Relaxed structures: TiNBr on Mo0.75W0.25S2

In the stack, the two sheets are strained by up to about 3% to share a cell.

The stack (Br32Mo18N32S48Ti32W6), relaxed in r2SCAN+rVV10:
168
Lattice="12.7289 0 0 3.7619 16.506 0 0 0 26.0332" pbc="T T F"
S 3.25 1.833 7.001
S 6.433 1.834 7.003
S 9.614 1.832 7.004
S 12.796 1.834 7.001
S 1.753 4.586 7.001
S 4.941 4.585 7.002
S 8.118 4.585 7.005
S 11.304 4.585 7.004
S 3.444 7.336 6.999
S 6.625 7.334 7.004
S 9.808 7.335 7.003
S 12.988 7.334 7.003
S 5.13 10.089 7.001
S 8.317 10.089 7.005
S 11.494 10.089 7.004
S 14.68 10.089 7.002
S 3.635 12.836 7.001
S 6.818 12.836 7.001
S 10 12.835 7.005
S 13.181 12.837 7.002
S 5.328 15.591 7
S 8.505 15.59 7.004
S 11.692 15.59 7.004
S 14.868 15.591 7.003
W 3.176 0.001 8.555
Mo 6.359 0.006 8.561
W 9.54 0.001 8.56
Mo 12.723 0.006 8.556
Mo 1.676 2.748 8.554
Mo 4.868 2.749 8.559
Mo 8.041 2.748 8.561
Mo 11.233 2.749 8.56
Mo 3.371 5.507 8.553
W 6.549 5.502 8.56
Mo 9.735 5.507 8.56
W 12.913 5.502 8.558
Mo 5.052 8.25 8.555
Mo 8.244 8.251 8.561
Mo 11.417 8.25 8.56
Mo 14.607 8.251 8.556
W 3.561 11.005 8.554
Mo 6.745 11.01 8.559
W 9.926 11.005 8.56
Mo 13.11 11.01 8.56
Mo 5.255 13.752 8.553
Mo 8.426 13.752 8.56
Mo 11.619 13.752 8.56
Mo 14.79 13.753 8.558
S 3.246 1.831 10.108
S 6.432 1.836 10.119
S 9.615 1.829 10.116
S 12.8 1.835 10.114
S 1.757 4.587 10.104
S 4.937 4.586 10.116
S 8.117 4.587 10.115
S 11.306 4.584 10.118
S 3.443 7.335 10.103
S 6.624 7.334 10.118
S 9.808 7.336 10.116
S 12.991 7.332 10.118
S 5.126 10.087 10.107
S 8.316 10.092 10.117
S 11.494 10.086 10.116
S 14.685 10.091 10.112
S 3.639 12.837 10.104
S 6.814 12.836 10.117
S 9.999 12.837 10.115
S 13.183 12.835 10.119
S 5.328 15.59 10.101
S 8.503 15.591 10.118
S 11.692 15.59 10.114
S 14.87 15.59 10.117
Br 6.674 0.17 13.551
Br 11.68 1.2 13.553
Br 3.968 2.235 13.558
Br 8.971 3.266 13.552
Br 1.246 4.295 13.56
Br 6.261 5.329 13.552
Br 11.267 6.36 13.551
Br 3.548 7.392 13.563
Br 8.555 8.423 13.551
Br 13.561 9.453 13.553
Br 5.848 10.488 13.558
Br 10.852 11.519 13.552
Br 3.127 12.548 13.56
Br 8.142 13.582 13.552
Br 13.148 14.613 13.551
Br 5.429 15.645 13.563
Ti 0.31 0.171 15.527
Ti 5.319 1.201 15.526
Ti 10.326 2.232 15.525
Ti 2.607 3.265 15.527
Ti 7.615 4.298 15.525
Ti 12.623 5.327 15.526
Ti 4.903 6.359 15.527
Ti 9.911 7.392 15.524
Ti 2.191 8.424 15.527
Ti 7.2 9.454 15.526
Ti 12.207 10.485 15.525
Ti 4.488 11.518 15.527
Ti 9.496 12.551 15.525
Ti 14.504 13.58 15.526
Ti 6.784 14.612 15.527
Ti 11.792 15.645 15.524
N 9.179 0.686 15.971
N 1.459 1.717 15.971
N 6.467 2.749 15.971
N 11.475 3.781 15.972
N 3.755 4.812 15.971
N 8.763 5.844 15.971
N 13.771 6.875 15.971
N 6.051 7.907 15.971
N 11.059 8.939 15.971
N 3.339 9.97 15.971
N 8.348 11.002 15.971
N 13.356 12.034 15.972
N 5.636 13.065 15.971
N 10.644 14.097 15.971
N 15.652 15.128 15.971
N 7.932 16.16 15.971
N 6.675 0.17 16.615
N 11.683 1.202 16.615
N 3.962 2.233 16.616
N 8.97 3.265 16.614
N 1.25 4.296 16.616
N 6.259 5.328 16.615
N 11.267 6.36 16.615
N 3.547 7.391 16.617
N 8.556 8.423 16.615
N 13.564 9.455 16.615
N 5.843 10.486 16.616
N 10.851 11.518 16.614
N 3.131 12.549 16.616
N 8.14 13.581 16.615
N 13.148 14.613 16.615
N 5.428 15.644 16.617
Ti 2.816 0.685 17.061
Ti 7.822 1.719 17.061
Ti 12.832 2.749 17.062
Ti 5.11 3.779 17.061
Ti 10.12 4.812 17.061
Ti 2.397 5.845 17.061
Ti 7.408 6.875 17.061
Ti 12.414 7.906 17.061
Ti 4.697 8.938 17.061
Ti 9.703 9.972 17.061
Ti 14.713 11.002 17.062
Ti 6.991 12.032 17.061
Ti 12.001 13.065 17.061
Ti 4.278 14.098 17.061
Ti 9.289 15.128 17.061
Ti 14.295 16.159 17.061
Br 9.179 0.685 19.032
Br 1.458 1.717 19.032
Br 6.467 2.749 19.032
Br 11.475 3.781 19.032
Br 3.755 4.812 19.031
Br 8.763 5.844 19.032
Br 13.772 6.876 19.032
Br 6.051 7.908 19.032
Br 11.059 8.938 19.032
Br 3.339 9.97 19.032
Br 8.348 11.002 19.032
Br 13.356 12.034 19.032
Br 5.636 13.065 19.031
Br 10.644 14.097 19.032
Br 15.653 15.129 19.032
Br 7.932 16.161 19.032
